Relaxed crystal structures

Ag2HgSnS4 (Pmn21), relaxed in HSE06+D3:
{"group": "Pmn2_1", "cell": {"a": 7.934, "b": 7.136, "c": 6.719}, "sites": [["Ag", "4b", 0.2541, 0.1677, 0], ["Hg", "2a", 0, 0.6479, 0.0138], ["Sn", "2a", 0, 0.333, 0.5126], ["S", "2a", 0, 0.3235, 0.1571], ["S", "2a", 0, 0.6461, 0.6358], ["S", "4b", 0.2431, 0.1657, 0.6275]]}

Ag2CdGeS4 (Pmn21), relaxed in HSE06+D3:
{"group": "Pmn2_1", "cell": {"a": 7.68, "b": 7.017, "c": 6.588}, "sites": [["Ag", "4b", 0.2418, 0.1726, 0], ["Cd", "2a", 0, 0.3585, 0.4809], ["Ge", "2a", 0, 0.6741, 0.9837], ["S", "2a", 0, 0.3814, 0.8639], ["S", "2a", 0, 0.6797, 0.3184], ["S", "4b", 0.2328, 0.8316, 0.8774]]}

AgCd2GaS4 (Pmn21), relaxed in HSE06+D3:
{"group": "Pmn2_1", "cell": {"a": 8.084, "b": 6.842, "c": 6.566}, "sites": [["Ag", "2a", 0, 0.1605, 0], ["Cd", "4b", 0.2473, 0.3237, 0.4957], ["Ga", "2a", 0, 0.8227, 0.5003], ["S", "2a", 0, 0.1349, 0.6155], ["S", "2a", 0, 0.8202, 0.1555], ["S", "4b", 0.2331, 0.6742, 0.6134]]}

AgCu2PS4 (Pmn21), relaxed in HSE06+D3:
{"group": "Pmn2_1", "cell": {"a": 7.568, "b": 6.197, "c": 6.127}, "sites": [["Ag", "2a", 0, 0.1472, 0], ["Cu", "4b", 0.2478, 0.3145, 0.4961], ["P", "2a", 0, 0.8121, 0.5059], ["S", "2a", 0, 0.1309, 0.5942], ["S", "2a", 0, 0.778, 0.1736], ["S", "4b", 0.2203, 0.6628, 0.6276]]}
